Relaxed structures: In0.125Al0.3125Ga0.5625As0.5P0.4375Sb0.0625/In0.5Al0.5P on GaAs(001)

Each layer is strained to the substrate's lattice, and an alloy is one quasirandom cell.

Bulk In0.125Al0.3125Ga0.5625As0.5P0.4375Sb0.0625, strained in its (001) plane (5 Al, 8 As, 9 Ga, 2 In, 7 P and 1 Sb atoms), relaxed in r2SCAN+rVV10:
32
Lattice="7.9917 0 0 0 7.9917 0 0 0 11.2736" pbc="T T T"
Al 0.035 4.06 0.712
Ga 0.068 7.919 0.726
Ga 3.949 4.011 0.767
Ga 3.929 7.963 0.774
As 6.004 4.01 2.138
P 1.997 7.96 2.136
As 5.994 7.974 2.11
As 1.975 4.02 2.167
Al 1.97 1.949 3.47
Al 6.025 1.978 3.537
Ga 2.011 6.036 3.515
Al 5.972 6.012 3.582
P 0.037 1.914 4.824
P 0.04 6.081 4.809
As 3.961 2.007 4.918
P 3.94 5.993 4.899
Al 0.164 7.981 6.191
In 0.062 4.011 6.272
Ga 3.917 4.066 6.326
Ga 3.849 7.933 6.268
Sb 6.017 7.903 7.643
As 5.911 4.111 7.73
P 1.981 7.975 7.726
P 2.07 4.005 7.809
Ga 2.017 1.982 9.091
Ga 1.972 6.001 9.133
In 5.983 2.065 9.265
Ga 6.035 5.952 9.297
P 0.046 5.982 10.581
As 3.963 5.992 10.603
As 0.145 1.999 10.668
As 3.859 1.986 10.689

A superlattice of the two layers (21 Al, 12 As, 13 Ga, 14 In, 35 P and 1 Sb atoms), relaxed in r2SCAN:
96
Lattice="7.9917 0 0 0 7.9917 0 0 0 33.9586" pbc="T T T"
Ga 4.031 4.009 0.734
Al 7.961 4.02 0.691
Ga 0.017 7.965 0.731
Ga 3.978 7.979 0.716
As 1.988 4.011 2.068
P 2.012 7.975 2.064
As 5.979 7.985 2.146
As 6.012 4.007 2.191
Al 1.984 1.96 3.425
Ga 2.016 6.03 3.448
Al 6.022 1.98 3.571
Al 5.976 6.017 3.6
P 0.061 1.917 4.811
P 0.064 6.08 4.792
As 3.946 2.012 4.92
P 3.925 5.992 4.885
Al 0.177 7.981 6.181
In 0.067 4.012 6.274
Ga 3.907 4.07 6.329
Ga 3.837 7.93 6.262
Sb 6.02 7.901 7.634
As 5.909 4.11 7.74
P 1.979 7.974 7.73
P 2.07 4.006 7.825
Ga 2.019 1.975 9.103
Ga 1.973 6.006 9.146
In 5.981 2.055 9.281
Ga 6.037 5.958 9.311
P 0.055 5.984 10.6
As 3.956 6.006 10.628
As 0.152 1.998 10.685
As 3.852 1.968 10.714
Ga 3.933 4.008 12.043
Al 0.055 4.06 12.006
Ga 0.075 7.919 12.028
Ga 3.917 7.961 12.117
As 5.996 4.01 13.373
As 6.017 7.974 13.419
As 1.987 4.019 13.496
P 1.97 7.961 13.497
Al 1.958 1.959 14.841
Al 6.034 2.013 14.8
Al 5.982 5.976 14.845
Ga 2.004 6.027 14.886
As 4.017 1.98 16.216
P 7.972 2.078 16.167
P 7.976 5.914 16.151
P 4.006 6.005 16.214
Al 4.004 4.045 17.576
Al 7.977 4.012 17.559
Al 4.018 7.936 17.614
In 7.954 7.977 17.623
P 1.993 4.002 18.846
P 5.993 4.093 18.922
P 2.105 7.987 18.978
P 5.871 7.895 19.079
Al 5.964 5.95 20.43
In 2.039 2.039 20.452
In 5.953 2.042 20.452
In 2.026 5.953 20.463
P 7.874 5.986 21.817
P 0 1.997 21.93
P 4.116 5.873 21.923
P 3.996 2.106 22.052
Al 4.028 4.029 23.413
In 7.952 4.027 23.419
In 4.031 7.95 23.409
In 7.949 7.953 23.414
P 2.106 4.111 24.788
P 5.875 3.997 24.904
P 1.997 7.884 24.906
P 5.988 0.001 25.021
In 2.037 2.038 26.272
Al 5.957 2.032 26.277
Al 2.032 5.959 26.26
Al 5.959 5.961 26.267
P 7.99 5.87 27.519
P 7.881 2.115 27.637
P 3.998 5.988 27.648
P 4.111 2.002 27.764
Al 4.03 4.029 29.037
Al 7.954 4.033 29.016
Al 4.027 7.958 29.027
In 7.955 7.952 28.983
P 1.99 4 30.273
P 2.087 0.001 30.356
P 5.998 4.117 30.413
P 5.898 7.875 30.473
In 2.008 2.024 31.86
In 5.986 2.007 31.86
In 2.016 5.973 31.864
Al 5.979 5.989 31.896
P 4.088 5.981 33.34
P 7.902 6 33.307
P 0 1.991 33.401
P 4 2.011 33.411
